Relaxed crystal structures

KSbS2 (C2/c), relaxed in PBE:
{"group": "C2/c", "cell": {"a": 8.875, "b": 9.478, "c": 6.984, "beta": 121.79}, "sites": [["K", "4e", 0, 0.6427, 0.25], ["Sb", "4e", 0, 0.0847, 0.25], ["S", "8f", 0.2038, 0.9234, 0.2206]]}

CsSbS2 (C2/c), relaxed in PBE:
{"group": "C2/c", "cell": {"a": 9.36, "b": 10.837, "c": 6.995, "beta": 119.4}, "sites": [["Cs", "4e", 0, 0.1531, 0.25], ["Sb", "4e", 0, 0.5717, 0.25], ["S", "8f", 0.1907, 0.4351, 0.2068]]}

NaSbS2 (P2/c), relaxed in PBE:
{"group": "P2/c", "cell": {"a": 8.161, "b": 4.062, "c": 6.929, "beta": 124.22}, "sites": [["Na", "2f", 0.5, 0.2597, 0.25], ["Sb", "2e", 0, 0.2109, 0.25], ["S", "4g", 0.2327, 0.781, 0.2373]]}

RbSbS2 (C2/c), relaxed in PBE:
{"group": "C2/c", "cell": {"a": 9.114, "b": 10.094, "c": 6.994, "beta": 120.69}, "sites": [["Rb", "4e", 0, 0.6478, 0.25], ["Sb", "4e", 0, 0.0782, 0.25], ["S", "8f", 0.1973, 0.9294, 0.2139]]}

CoSbS (P213), no spin, relaxed in PBE:
{"group": "P2_13", "cell": {"a": 5.848}, "sites": [["Co", "4a", 0.9803, 0.9803, 0.9803], ["Sb", "4a", 0.6283, 0.6283, 0.6283], ["S", "4a", 0.3773, 0.3773, 0.3773]]}

BaSbS2I (C2/c), relaxed in PBE:
{"group": "C2/c", "cell": {"a": 6.865, "b": 14.58, "c": 6.748, "beta": 96.49}, "sites": [["Ba", "4e", 0, 0.3586, 0.25], ["Sb", "4e", 0, 0.0693, 0.25], ["I", "4e", 0, 0.7418, 0.25], ["S", "8f", 0.2392, 0.9839, 0.4858]]}

CuSbS2 (Pnma), relaxed in PBE:
{"group": "Pnma", "cell": {"a": 8.631, "b": 3.846, "c": 11.379}, "sites": [["Cu", "4c", 0.7105, 0.75, 0.1054], ["Sb", "4c", 0.0784, 0.25, 0.1601], ["S", "4c", 0.829, 0.25, 0.0482], ["S", "4c", 0.4869, 0.75, 0.2027]]}

CuSbS2 (Pnma), no spin, relaxed in PBE:
{"group": "Pnma", "cell": {"a": 6.139, "b": 3.833, "c": 14.5}, "sites": [["Cu", "4c", 0.7525, 0.75, 0.172], ["Sb", "4c", 0.2321, 0.25, 0.0635], ["S", "4c", 0.6281, 0.25, 0.0975], ["S", "4c", 0.1263, 0.75, 0.1779]]}

LiSbS2 (Pnma), relaxed in PBE:
{"group": "Pnma", "cell": {"a": 6.061, "b": 3.917, "c": 15.35}, "sites": [["Li", "4c", 0.7431, 0.75, 0.1747], ["Sb", "4c", 0.2408, 0.25, 0.0614], ["S", "4c", 0.6397, 0.25, 0.0863], ["S", "4c", 0.1546, 0.75, 0.1679]]}

NaSbS2 (Pnma), relaxed in PBE:
{"group": "Pnma", "cell": {"a": 5.88, "b": 4.014, "c": 17.519}, "sites": [["Na", "4c", 0.7507, 0.75, 0.1732], ["Sb", "4c", 0.2709, 0.25, 0.0654], ["S", "4c", 0.6902, 0.25, 0.0612], ["S", "4c", 0.249, 0.75, 0.164]]}

NaSbS2 (P21/c), relaxed in PBE:
{"group": "P2_1/c", "cell": {"a": 6.071, "b": 5.787, "c": 11.799, "beta": 88.5}, "sites": [["Na", "4e", 0.5012, 0.7367, 0.1254], ["Sb", "4e", 0.0584, 0.24, 0.1392], ["S", "4e", -0.0029, 0.6823, 0.1481], ["S", "4e", 0.4503, 0.2374, 0.125]]}
